Relaxed structures from a DFT study of an adatom of Te on free-standing monolayer 2H-WTe2

They can include metastable forms and reference structures, such as a clean host or a free molecule. Learned potentials proposed many of the starting structures, and made any amorphous part.

A slab (Te73W36, charge -1, net moment 3 μB), relaxed in r2SCAN+rVV10:
109
Lattice="21.2283 0 0 -10.6142 18.3843 0 0 0 20" pbc="T T F"
Te 12.384 5.108 6.848
Te -8.846 17.365 6.85
Te -0.002 2.044 6.885
Te 3.542 2.042 6.855
Te 7.079 2.043 6.85
Te 10.614 2.042 6.853
Te 14.151 2.041 6.853
Te 17.689 2.045 6.852
Te -1.767 5.102 6.865
Te 1.771 5.11 6.856
Te 5.307 5.107 6.858
Te 8.846 5.108 6.852
Te 15.924 5.112 6.856
Te -3.534 8.171 6.858
Te 0.001 8.167 6.865
Te 3.539 8.173 6.858
Te 7.077 8.173 6.851
Te 10.615 8.173 6.853
Te 14.155 8.174 6.851
Te -5.304 11.237 6.857
Te -1.766 11.235 6.859
Te 1.771 11.236 6.858
Te 5.308 11.236 6.86
Te 8.847 11.238 6.855
Te 12.386 11.236 6.85
Te -7.076 14.302 6.86
Te -3.535 14.299 6.853
Te 0.003 14.299 6.861
Te 3.544 14.303 6.864
Te 7.076 14.298 6.855
Te 10.619 14.299 6.857
Te -5.309 17.365 6.863
Te -1.767 17.362 6.856
Te 1.773 17.363 6.858
Te 5.314 17.367 6.867
Te 8.845 17.366 6.881
W 8.845 3.064 8.647
W 12.382 3.067 8.646
W 15.918 3.066 8.646
W 7.079 6.132 8.648
W 10.617 6.127 8.646
W 14.149 6.132 8.646
W 8.844 9.193 8.648
W 12.387 9.196 8.647
W 3.525 -0.001 8.655
W 7.082 0.006 8.65
W 10.616 0 8.651
W 14.153 0.001 8.656
W 17.684 0.024 8.667
W 1.793 3.076 8.653
W 5.314 3.06 8.65
W 19.434 3.064 8.667
W -3.535 6.13 8.656
W 0.003 6.121 8.661
W 3.538 6.131 8.653
W -5.306 9.192 8.651
W -1.769 9.194 8.655
W 1.772 9.195 8.655
W 5.312 9.191 8.652
W -3.535 12.261 8.653
W 0.003 12.255 8.655
W 3.538 12.257 8.655
W 7.078 12.258 8.653
W 10.621 12.253 8.65
W 14.151 12.255 8.65
W -8.844 15.334 8.655
W -5.301 15.316 8.652
W -1.77 15.321 8.653
W 1.772 15.323 8.655
W 5.315 15.323 8.661
W 8.846 15.3 8.653
W -10.595 18.372 8.668
Te -0.002 2.044 10.44
Te 7.082 2.045 10.449
Te 10.615 2.045 10.443
Te 14.149 2.049 10.445
Te 5.312 5.107 10.443
Te 8.848 5.108 10.442
Te 12.383 5.109 10.443
Te 15.916 5.109 10.443
Te 0.002 8.172 10.45
Te 3.543 8.173 10.449
Te 7.08 8.171 10.447
Te 10.616 8.171 10.44
Te 14.152 8.172 10.444
Te -5.306 11.236 10.445
Te -1.768 11.237 10.45
Te 5.31 11.233 10.447
Te 8.849 11.234 10.446
Te 12.386 11.233 10.448
Te -7.075 14.299 10.445
Te 0.001 14.3 10.448
Te 10.622 14.293 10.45
Te -5.305 17.365 10.442
Te -1.767 17.365 10.447
Te 8.845 17.367 10.444
Te 3.55 2.042 10.452
Te 17.666 2.058 10.467
Te -1.771 5.111 10.46
Te 1.777 5.112 10.456
Te -3.539 8.173 10.45
Te 1.771 11.236 10.452
Te -3.536 14.3 10.452
Te 3.54 14.3 10.451
Te 7.077 14.293 10.457
Te -8.837 17.36 10.471
Te 1.768 17.366 10.45
Te 5.304 17.366 10.458
Te 20.16 0.62 13.152

A slab (Te73W36, charge -1, net moment 1 μB), relaxed in HSE06:
109
Lattice="21.1208 0 0 -10.5604 18.2912 0 0 0 20" pbc="T T F"
Te 10.564 2.028 7.04
Te 14.08 2.028 7.039
Te 3.516 2.056 7.046
Te -1.761 5.082 7.045
Te 5.283 5.083 7.046
Te 8.8 5.078 7.04
Te 15.843 5.077 7.04
Te -0.001 8.13 7.049
Te 3.523 8.131 7.049
Te 10.561 8.131 7.038
Te 14.081 8.131 7.038
Te -5.275 11.176 7.032
Te -1.756 11.176 7.036
Te 5.277 11.177 7.036
Te 8.796 11.176 7.031
Te -7.028 14.231 7.01
Te 0.004 14.215 7.037
Te 3.517 14.215 7.037
Te 10.549 14.231 7.01
Te -5.229 17.254 6.972
Te -1.738 17.264 7.032
Te 5.259 17.264 7.032
Te 8.748 17.252 6.969
Te 7.042 2.009 7.119
Te 17.603 2.007 7.118
Te 0.011 2.053 7.051
Te 1.761 5.106 7.079
Te 12.322 5.081 7.1
Te -3.521 8.132 7.101
Te 7.043 8.133 7.101
Te 1.761 11.177 7.101
Te 12.321 11.2 7.125
Te -3.528 14.229 7.136
Te 7.049 14.229 7.136
Te 1.761 17.262 7.102
Te -8.8 17.321 7.233
W 12.321 15.081 8.848
W 3.775 0.047 8.857
W 10.527 0.017 8.855
W 14.115 0.017 8.855
W 20.863 0.038 8.857
W 12.322 3.001 8.853
W -1.717 3.077 8.856
W 1.768 3.072 8.861
W 5.239 3.078 8.856
W 8.85 3.069 8.854
W 15.794 3.067 8.853
W -0.026 6.117 8.858
W 3.548 6.119 8.858
W 7.048 6.058 8.855
W 10.52 6.121 8.853
W 14.123 6.121 8.853
W 17.597 6.057 8.855
W 1.761 9.107 8.858
W 12.321 9.094 8.852
W -1.724 9.175 8.857
W 5.245 9.176 8.857
W 8.846 9.175 8.855
W 15.797 9.174 8.854
W -3.518 12.119 8.857
W 7.04 12.118 8.857
W -0.04 12.213 8.858
W 3.561 12.213 8.858
W -6.962 12.25 8.852
W 10.483 12.25 8.852
W 1.761 15.179 8.857
W -5.361 15.308 8.859
W -1.691 15.272 8.857
W 5.212 15.271 8.857
W 8.881 15.308 8.859
W -3.509 18.181 8.854
W 7.032 18.18 8.854
Te -8.8 17.322 10.379
Te 7.044 2.008 10.591
Te 17.601 2.007 10.591
Te 1.761 5.107 10.641
Te 12.322 5.081 10.607
Te -3.524 8.132 10.611
Te 7.045 8.133 10.611
Te 1.761 11.177 10.616
Te 12.321 11.199 10.58
Te -3.528 14.229 10.581
Te 7.049 14.228 10.581
Te 1.761 17.264 10.609
Te 10.564 2.03 10.668
Te 14.08 2.029 10.669
Te 0.006 2.052 10.669
Te 3.521 2.055 10.675
Te -1.763 5.081 10.669
Te 5.285 5.082 10.668
Te 8.802 5.077 10.669
Te 15.842 5.076 10.668
Te -0.002 8.13 10.667
Te 3.524 8.131 10.668
Te 10.563 8.131 10.669
Te 14.079 8.131 10.669
Te -5.279 11.177 10.678
Te -1.757 11.176 10.679
Te 5.278 11.176 10.679
Te 8.801 11.177 10.678
Te -7.037 14.233 10.701
Te 0.004 14.217 10.678
Te 3.517 14.217 10.679
Te 10.559 14.233 10.7
Te -5.228 17.259 10.746
Te -1.739 17.267 10.679
Te 5.26 17.266 10.679
Te 8.747 17.256 10.749
Te -8.798 17.224 13.031

A slab (Te73W36, charge -1, net moment 1 μB), relaxed in HSE06:
109
Lattice="21.1208 0 0 -10.5604 18.2912 0 0 0 20" pbc="T T F"
Te 3.52 2.03 6.85
Te 8.802 5.08 6.849
Te 7.04 8.131 6.849
Te -0.011 2.026 6.881
Te 7.041 2.029 6.851
Te 10.562 2.029 6.858
Te 14.083 2.028 6.851
Te 17.61 2.027 6.863
Te -1.758 5.067 6.869
Te 1.758 5.082 6.85
Te 5.278 5.08 6.855
Te 12.325 5.08 6.851
Te 15.849 5.078 6.861
Te -3.515 8.124 6.86
Te -0.003 8.122 6.867
Te 3.518 8.132 6.851
Te 10.563 8.131 6.854
Te 14.086 8.131 6.853
Te -5.278 11.179 6.863
Te -1.76 11.177 6.86
Te 1.758 11.178 6.857
Te 5.278 11.181 6.858
Te 8.801 11.182 6.851
Te 12.324 11.182 6.853
Te -7.042 14.233 6.86
Te -3.521 14.227 6.859
Te 0 14.227 6.864
Te 3.521 14.231 6.857
Te 7.037 14.231 6.851
Te 10.563 14.235 6.861
Te -8.811 17.284 6.868
Te -5.288 17.276 6.867
Te -1.761 17.273 6.858
Te 1.765 17.274 6.858
Te 5.296 17.284 6.88
Te 8.801 17.286 6.863
W 5.284 3.043 8.646
W 8.798 3.049 8.647
W 12.325 3.049 8.647
W 15.841 3.038 8.645
W 1.772 3.055 8.638
W 3.517 6.103 8.646
W 7.045 6.1 8.644
W 10.562 6.094 8.645
W 14.079 6.1 8.647
W 5.28 9.143 8.647
W 8.798 9.149 8.645
W 12.326 9.149 8.648
W 7.043 12.199 8.647
W 10.562 12.192 8.647
W 8.791 15.247 8.644
W 3.512 0.007 8.66
W 7.043 0.002 8.653
W 14.074 0.006 8.657
W 17.623 0.013 8.678
W 19.346 3.04 8.679
W -3.512 6.097 8.659
W 0.003 6.086 8.66
W -5.277 9.142 8.653
W -1.763 9.149 8.657
W 1.763 9.147 8.653
W -7.042 12.199 8.653
W -3.515 12.197 8.656
W 0 12.191 8.656
W 3.515 12.199 8.652
W -8.796 15.25 8.658
W -5.279 15.238 8.657
W -1.763 15.244 8.656
W 1.763 15.244 8.656
W 5.281 15.234 8.656
W 0.001 18.285 8.652
W 10.546 18.283 8.679
Te 7.04 2.035 10.447
Te 10.562 2.034 10.44
Te 5.281 5.081 10.436
Te 8.801 5.082 10.442
Te 12.322 5.081 10.442
Te 15.841 5.073 10.442
Te 0.002 8.125 10.447
Te 3.522 8.128 10.447
Te 7.042 8.13 10.442
Te 10.561 8.13 10.438
Te 14.081 8.128 10.446
Te -5.281 11.178 10.446
Te 5.282 11.179 10.44
Te 8.801 11.18 10.442
Te 12.319 11.18 10.446
Te 0 14.227 10.448
Te 7.045 14.228 10.45
Te 10.554 14.231 10.442
Te -5.283 17.279 10.447
Te -1.76 17.277 10.45
Te 5.284 17.277 10.449
Te -0.016 2.023 10.492
Te 3.518 2.04 10.452
Te 14.084 2.036 10.45
Te 17.597 2.039 10.493
Te -1.758 5.076 10.468
Te 1.766 5.075 10.452
Te -3.519 8.126 10.454
Te -1.759 11.178 10.454
Te 1.762 11.177 10.45
Te -7.042 14.229 10.453
Te -3.52 14.227 10.455
Te 3.521 14.227 10.453
Te -8.803 17.279 10.468
Te 1.761 17.276 10.453
Te 8.804 17.269 10.492
Te 20.015 1.399 13.151

A slab (Te73W36, charge -2), relaxed in r2SCAN+rVV10:
109
Lattice="21.2283 0 0 -10.6142 18.3843 0 0 0 20" pbc="T T F"
Te -5.231 17.312 6.931
Te -7.053 14.307 7.05
Te 10.616 14.307 7.049
Te 8.824 17.351 7.021
Te 7.053 1.985 7.149
Te 10.606 2.026 7.082
Te 14.148 2.03 7.088
Te -0.026 2.079 7.05
Te -1.773 5.11 7.107
Te 1.764 5.133 7.073
Te 5.299 5.081 7.08
Te 8.83 5.085 7.085
Te 12.376 5.099 7.129
Te 15.917 5.102 7.071
Te -3.539 8.173 7.128
Te -0.002 8.167 7.093
Te 3.544 8.156 7.108
Te 7.078 8.161 7.122
Te 10.612 8.165 7.077
Te 14.151 8.17 7.085
Te -5.298 11.232 7.07
Te -1.757 11.231 7.077
Te 1.777 11.229 7.123
Te 5.313 11.229 7.074
Te 8.849 11.229 7.078
Te 12.392 11.258 7.149
Te 0.014 14.28 7.073
Te 3.545 14.283 7.086
Te -1.746 17.343 7.088
Te 1.778 17.34 7.119
Te 5.301 17.35 7.075
Te 3.464 2.029 7.158
Te 17.684 2.02 7.15
Te -3.544 14.299 7.176
Te 7.1 14.303 7.161
Te -8.811 17.426 7.287
W 20.992 0.102 8.9
W 12.373 3.019 8.891
W -1.728 3.067 8.897
W 1.639 3.145 8.902
W 5.261 3.081 8.894
W 8.866 3.056 8.891
W 15.878 3.091 8.892
W 0.017 6.137 8.897
W 3.54 6.101 8.896
W 7.067 6.089 8.892
W 10.572 6.14 8.89
W 14.187 6.135 8.891
W 17.66 6.101 8.894
W -1.743 9.217 8.895
W 1.764 9.169 8.896
W 5.3 9.216 8.894
W 8.879 9.203 8.891
W 12.376 9.153 8.889
W 15.891 9.217 8.892
W -3.529 12.178 8.895
W 7.08 12.194 8.894
W -6.999 12.307 8.89
W -0.019 12.267 8.896
W 3.578 12.256 8.895
W 10.562 12.307 8.889
W 12.392 15.162 8.888
W -1.689 15.329 8.896
W 1.772 15.267 8.894
W 5.267 15.342 8.895
W -5.376 15.424 8.899
W 8.932 15.384 8.898
W -3.578 18.224 8.894
W -6.707 18.335 8.9
W 7.085 18.279 8.892
W -0.001 18.381 8.893
W 3.564 18.376 8.892
Te -8.812 17.431 10.397
Te 3.475 2.034 10.645
Te 7.056 1.985 10.637
Te 17.681 2.018 10.637
Te 12.392 11.257 10.631
Te -3.544 14.298 10.618
Te 7.1 14.302 10.632
Te 10.606 2.027 10.7
Te 14.147 2.031 10.695
Te -1.776 5.111 10.686
Te 1.764 5.136 10.726
Te 5.302 5.082 10.708
Te 8.831 5.085 10.697
Te 12.376 5.1 10.652
Te 15.914 5.101 10.714
Te -3.542 8.173 10.66
Te -0.003 8.168 10.7
Te 3.546 8.157 10.683
Te 7.081 8.161 10.662
Te 10.613 8.165 10.703
Te 14.148 8.17 10.696
Te -5.303 11.233 10.715
Te -1.758 11.231 10.714
Te 1.777 11.23 10.668
Te 5.314 11.229 10.715
Te 8.854 11.23 10.706
Te -7.062 14.307 10.738
Te 0.015 14.281 10.718
Te 3.545 14.284 10.705
Te 10.625 14.307 10.738
Te -1.746 17.346 10.701
Te 1.779 17.341 10.667
Te 5.301 17.352 10.712
Te -0.031 2.078 10.753
Te 8.819 17.354 10.776
Te -5.229 17.315 10.868
Te -8.863 17.316 13.069

A slab (Te73W36, charge -2), relaxed in HSE06:
109
Lattice="21.1208 0 0 -10.5604 18.2912 0 0 0 20" pbc="T T F"
Te -5.187 17.22 6.932
Te 8.79 17.279 7.043
Te 10.548 2.021 7.083
Te 14.07 2.027 7.091
Te -0.045 2.085 7.066
Te -1.769 5.1 7.115
Te 1.748 5.125 7.107
Te 5.266 5.055 7.083
Te 8.777 5.061 7.094
Te 15.831 5.084 7.082
Te -0.002 8.139 7.095
Te 3.525 8.12 7.115
Te 10.556 8.128 7.084
Te 14.075 8.135 7.089
Te -5.269 11.18 7.073
Te -1.745 11.179 7.083
Te 5.29 11.177 7.082
Te 8.807 11.181 7.084
Te -7.013 14.243 7.062
Te 0.022 14.207 7.076
Te 3.534 14.215 7.087
Te 10.572 14.249 7.058
Te -1.722 17.249 7.084
Te 5.275 17.266 7.076
Te 3.42 2.018 7.19
Te 7.012 1.961 7.199
Te 17.583 2.014 7.186
Te 12.308 5.077 7.167
Te -3.526 8.144 7.166
Te 7.043 8.124 7.16
Te 1.772 11.179 7.16
Te 12.331 11.21 7.195
Te -3.519 14.228 7.221
Te 7.071 14.242 7.202
Te 1.772 17.257 7.168
Te -8.739 17.354 7.328
W 10.529 0.021 8.907
W 14.14 0.017 8.907
W 20.89 0.125 8.919
W 12.305 2.98 8.905
W -1.726 3.078 8.914
W 1.596 3.136 8.919
W 5.206 3.086 8.91
W 8.847 3.053 8.906
W 15.766 3.088 8.907
W 7.022 6.04 8.906
W -0.007 6.141 8.912
W 3.543 6.09 8.911
W 10.494 6.125 8.905
W 14.127 6.126 8.906
W 17.569 6.061 8.909
W 1.754 9.106 8.91
W 12.314 9.083 8.904
W -1.71 9.188 8.91
W 5.253 9.183 8.908
W 8.854 9.177 8.906
W 15.782 9.192 8.907
W -3.511 12.086 8.91
W 7.048 12.115 8.909
W -0.035 12.221 8.91
W 3.584 12.215 8.909
W -6.929 12.261 8.906
W 10.482 12.272 8.905
W 12.336 15.077 8.907
W 1.771 15.156 8.909
W -1.642 15.267 8.911
W 5.218 15.285 8.909
W 8.919 15.323 8.915
W -5.364 15.358 8.917
W -3.531 18.077 8.91
W -6.605 18.248 8.921
W 7.035 18.171 8.907
Te -8.742 17.36 10.398
Te 3.432 2.028 10.65
Te 7.016 1.961 10.618
Te 17.578 2.012 10.633
Te 12.308 5.077 10.643
Te 12.33 11.208 10.617
Te -3.516 14.225 10.606
Te 7.069 14.239 10.621
Te 1.773 17.258 10.647
Te 10.549 2.023 10.729
Te 14.069 2.028 10.722
Te -1.772 5.102 10.708
Te 1.749 5.13 10.723
Te 5.27 5.057 10.736
Te 8.779 5.062 10.717
Te 15.828 5.083 10.733
Te -3.528 8.144 10.652
Te -0.003 8.141 10.727
Te 3.527 8.122 10.705
Te 7.045 8.124 10.654
Te 10.557 8.128 10.725
Te 14.073 8.135 10.722
Te -5.273 11.18 10.744
Te -1.745 11.179 10.738
Te 1.773 11.179 10.66
Te 5.291 11.176 10.736
Te 8.81 11.181 10.73
Te 0.023 14.208 10.744
Te 3.534 14.215 10.731
Te -1.72 17.251 10.736
Te 5.274 17.268 10.74
Te -0.049 2.086 10.773
Te -7.021 14.241 10.762
Te 10.58 14.248 10.765
Te 8.781 17.281 10.788
Te -5.179 17.22 10.905
Te -8.819 17.215 13.068

A slab (Te73W36), relaxed in HSE06:
109
Lattice="21.1208 0 0 -10.5604 18.2912 0 0 0 20" pbc="T T F"
Te -0.002 2.048 6.975
Te 3.525 2.047 6.975
Te 10.563 2.032 7.004
Te 14.081 2.032 7.004
Te -1.761 5.088 7
Te 5.284 5.088 7
Te 8.802 5.081 7.004
Te 15.842 5.081 7.004
Te 0.003 8.131 7.007
Te 3.52 8.131 7.007
Te 10.562 8.128 7.004
Te 14.083 8.128 7.004
Te -5.274 11.172 7.001
Te -1.756 11.178 7.007
Te 5.279 11.178 7.007
Te 8.797 11.172 7.001
Te -7.027 14.214 6.976
Te 0.002 14.224 7.007
Te 3.521 14.224 7.007
Te 10.55 14.214 6.976
Te -5.263 17.27 6.976
Te -1.751 17.273 7
Te 5.274 17.273 7.001
Te 8.786 17.27 6.976
Te 7.035 2.028 7.091
Te 17.609 2.028 7.091
Te 1.762 5.071 7.098
Te 12.322 5.08 7.075
Te -3.517 8.13 7.08
Te 7.04 8.13 7.08
Te 1.762 11.178 7.082
Te 12.322 11.185 7.092
Te -3.527 14.231 7.099
Te 7.05 14.231 7.099
Te 1.762 17.272 7.08
Te -8.799 17.275 7.157
W 10.512 0.029 8.825
W 14.132 0.029 8.825
W 3.665 0.083 8.816
W 20.979 0.083 8.816
W 1.762 2.948 8.825
W 12.322 2.993 8.824
W -1.683 3.088 8.822
W 5.206 3.088 8.822
W 8.855 3.079 8.823
W 15.789 3.079 8.823
W 7.042 6.039 8.825
W 17.602 6.039 8.825
W -0.06 6.13 8.827
W 3.583 6.13 8.827
W 10.514 6.124 8.824
W 14.13 6.124 8.824
W 1.762 9.089 8.829
W 12.322 9.083 8.824
W -1.707 9.175 8.828
W 5.23 9.175 8.828
W 8.852 9.173 8.826
W 15.792 9.173 8.826
W -3.521 12.124 8.827
W 7.044 12.124 8.827
W -6.966 12.239 8.823
W -0.047 12.222 8.829
W 3.571 12.222 8.829
W 10.49 12.239 8.823
W 12.322 15.076 8.816
W 1.762 15.182 8.828
W -5.365 15.292 8.826
W -1.699 15.279 8.827
W 5.222 15.279 8.827
W 8.888 15.292 8.826
W -3.522 18.206 8.822
W 7.045 18.206 8.822
Te -8.799 17.275 10.39
Te 7.034 2.028 10.554
Te 10.562 2.033 10.644
Te 14.082 2.033 10.644
Te 17.61 2.028 10.554
Te -1.762 5.083 10.65
Te 1.762 5.067 10.556
Te 5.285 5.083 10.65
Te 8.803 5.08 10.645
Te 12.322 5.08 10.574
Te 15.842 5.08 10.645
Te -3.519 8.129 10.573
Te 0.002 8.129 10.65
Te 3.521 8.129 10.65
Te 7.042 8.129 10.573
Te 10.563 8.128 10.645
Te 14.081 8.128 10.645
Te 1.762 11.178 10.577
Te 12.322 11.186 10.555
Te -3.53 14.232 10.556
Te 0.001 14.226 10.65
Te 3.522 14.226 10.65
Te 7.053 14.232 10.556
Te -1.755 17.276 10.65
Te 1.762 17.275 10.572
Te 5.278 17.276 10.65
Te -0.005 2.039 10.67
Te 3.528 2.039 10.67
Te -5.278 11.173 10.65
Te -1.758 11.178 10.65
Te 5.281 11.178 10.65
Te 8.801 11.173 10.65
Te -7.036 14.217 10.671
Te 10.559 14.217 10.671
Te -5.269 17.277 10.67
Te 8.793 17.276 10.67
Te -8.799 17.279 13.025

A slab (Te73W36, charge -1, net moment 1 μB), relaxed in HSE06:
109
Lattice="21.1208 0 0 -10.5604 18.2912 0 0 0 20" pbc="T T F"
Te 10.558 2.029 7.045
Te 14.075 2.032 7.049
Te -0.021 2.072 7.027
Te 5.275 5.074 7.046
Te 15.835 5.084 7.044
Te 10.557 8.132 7.045
Te 14.077 8.134 7.048
Te -5.273 11.177 7.038
Te -1.751 11.178 7.046
Te 5.281 11.179 7.044
Te 8.798 11.178 7.043
Te -7.02 14.231 7.022
Te 0.011 14.216 7.044
Te 3.524 14.219 7.048
Te 10.556 14.234 7.016
Te -5.206 17.238 6.961
Te -1.731 17.263 7.045
Te 5.266 17.27 7.037
Te 8.77 17.271 6.998
Te 3.481 2.034 7.091
Te 7.031 2.002 7.126
Te 17.594 2.019 7.132
Te -1.769 5.095 7.059
Te 1.752 5.106 7.09
Te 8.792 5.075 7.054
Te 12.316 5.083 7.11
Te -3.523 8.139 7.113
Te -0.002 8.136 7.052
Te 3.521 8.128 7.063
Te 7.04 8.13 7.11
Te 1.765 11.179 7.111
Te 12.322 11.201 7.135
Te -3.518 14.223 7.144
Te 7.057 14.238 7.146
Te 1.767 17.265 7.112
Te -8.789 17.322 7.243
W 10.534 0.022 8.864
W 14.124 0.019 8.864
W 20.897 0.098 8.867
W 12.313 3.001 8.862
W -1.716 3.083 8.866
W 1.679 3.071 8.871
W 5.235 3.08 8.864
W 8.842 3.06 8.862
W 15.784 3.082 8.863
W -0.028 6.133 8.868
W 3.55 6.108 8.867
W 7.031 6.054 8.864
W 10.515 6.125 8.862
W 14.119 6.123 8.863
W 17.583 6.062 8.865
W 1.755 9.107 8.868
W 12.315 9.094 8.861
W -1.718 9.178 8.867
W 5.248 9.178 8.866
W 8.844 9.173 8.863
W 15.793 9.181 8.864
W -3.515 12.115 8.866
W 7.042 12.124 8.866
W -6.957 12.248 8.861
W -0.035 12.217 8.867
W 3.568 12.214 8.867
W 10.487 12.255 8.861
W 12.322 15.082 8.858
W 1.764 15.18 8.866
W -5.345 15.307 8.868
W -1.683 15.267 8.867
W 5.219 15.281 8.866
W 8.895 15.311 8.868
W -3.512 18.175 8.864
W 7.031 18.19 8.863
W -6.751 18.28 8.866
Te -8.791 17.323 10.387
Te 3.489 2.034 10.648
Te 7.033 2.003 10.601
Te 17.591 2.018 10.597
Te 1.752 5.107 10.649
Te 12.315 5.083 10.615
Te -3.526 8.138 10.618
Te 7.043 8.13 10.619
Te 1.765 11.179 10.624
Te 12.322 11.2 10.589
Te -3.519 14.223 10.591
Te 7.057 14.237 10.589
Te 1.767 17.267 10.617
Te 10.558 2.031 10.681
Te 14.074 2.033 10.677
Te -0.024 2.069 10.713
Te -1.771 5.094 10.674
Te 5.277 5.073 10.684
Te 8.793 5.075 10.672
Te 15.834 5.083 10.683
Te -0.003 8.136 10.683
Te 3.523 8.128 10.672
Te 10.559 8.132 10.68
Te 14.075 8.134 10.677
Te -5.278 11.178 10.691
Te -1.752 11.178 10.688
Te 5.283 11.178 10.689
Te 8.802 11.179 10.685
Te -7.03 14.233 10.706
Te 0.011 14.218 10.69
Te 3.524 14.22 10.686
Te 10.565 14.235 10.713
Te -1.732 17.266 10.685
Te 5.267 17.272 10.692
Te 8.768 17.276 10.738
Te -5.207 17.241 10.776
Te -8.823 17.229 13.04

A slab (Te73W36, charge -1, net moment 1 μB), relaxed in HSE06:
109
Lattice="21.1208 0 0 -10.5604 18.2912 0 0 0 20" pbc="T T F"
Te 10.562 2.029 7.04
Te 14.078 2.029 7.04
Te 0.007 2.054 7.05
Te 3.513 2.055 7.047
Te -1.762 5.082 7.045
Te 5.281 5.083 7.046
Te 8.798 5.078 7.04
Te 15.842 5.078 7.04
Te -0.003 8.13 7.05
Te 3.521 8.131 7.049
Te 10.56 8.131 7.038
Te 14.08 8.131 7.038
Te -5.276 11.176 7.032
Te -1.757 11.176 7.037
Te 5.275 11.176 7.037
Te 8.795 11.176 7.032
Te -7.029 14.231 7.01
Te 0.003 14.215 7.037
Te 3.515 14.215 7.037
Te 10.547 14.231 7.01
Te -5.229 17.253 6.971
Te -1.739 17.264 7.032
Te 5.257 17.264 7.033
Te 8.746 17.252 6.97
Te 7.04 2.009 7.114
Te 17.6 2.008 7.114
Te 1.76 5.105 7.074
Te 12.32 5.081 7.095
Te -3.523 8.132 7.096
Te 7.041 8.133 7.096
Te 1.759 11.177 7.096
Te 12.32 11.2 7.121
Te -3.529 14.229 7.131
Te 7.046 14.229 7.131
Te 1.759 17.263 7.097
Te -8.801 17.321 7.23
W 12.32 15.083 8.847
W 3.774 0.043 8.857
W 10.529 0.015 8.853
W 14.11 0.015 8.853
W 20.864 0.039 8.856
W 12.32 3.005 8.852
W -1.721 3.076 8.855
W 1.762 3.075 8.86
W 5.24 3.076 8.855
W 8.845 3.068 8.852
W 15.795 3.067 8.852
W -0.024 6.115 8.857
W 3.542 6.116 8.857
W 7.045 6.061 8.854
W 10.522 6.119 8.852
W 14.118 6.12 8.852
W 17.595 6.061 8.854
W 1.76 9.111 8.857
W 12.32 9.097 8.851
W -1.729 9.173 8.856
W 5.248 9.173 8.856
W 8.841 9.173 8.853
W 15.799 9.172 8.853
W -3.52 12.123 8.856
W 7.038 12.123 8.856
W -6.966 12.248 8.851
W -0.038 12.211 8.857
W 3.556 12.211 8.857
W 10.485 12.248 8.851
W 1.759 15.183 8.856
W -5.358 15.305 8.858
W -1.696 15.27 8.856
W 5.214 15.27 8.856
W 8.875 15.305 8.858
W -3.511 18.184 8.853
W 7.029 18.184 8.853
Te -8.801 17.322 10.379
Te 7.042 2.008 10.593
Te 17.598 2.008 10.593
Te 1.76 5.106 10.643
Te 12.32 5.081 10.609
Te -3.525 8.132 10.613
Te 7.044 8.132 10.613
Te 1.759 11.177 10.618
Te 12.32 11.199 10.582
Te -3.529 14.229 10.583
Te 7.047 14.228 10.583
Te 1.759 17.265 10.612
Te 10.562 2.03 10.666
Te 14.078 2.03 10.666
Te 0.003 2.053 10.669
Te 3.518 2.054 10.671
Te -1.764 5.081 10.666
Te 5.284 5.082 10.665
Te 8.8 5.078 10.666
Te 15.84 5.077 10.666
Te -0.004 8.13 10.664
Te 3.522 8.131 10.665
Te 10.562 8.131 10.666
Te 14.078 8.131 10.666
Te -5.281 11.177 10.675
Te -1.758 11.176 10.676
Te 5.277 11.176 10.676
Te 8.799 11.177 10.676
Te -7.039 14.232 10.698
Te 0.003 14.217 10.675
Te 3.515 14.217 10.675
Te 10.557 14.232 10.698
Te -5.227 17.257 10.744
Te -1.74 17.267 10.676
Te 5.258 17.267 10.676
Te 8.745 17.256 10.745
Te -8.8 17.226 13.03
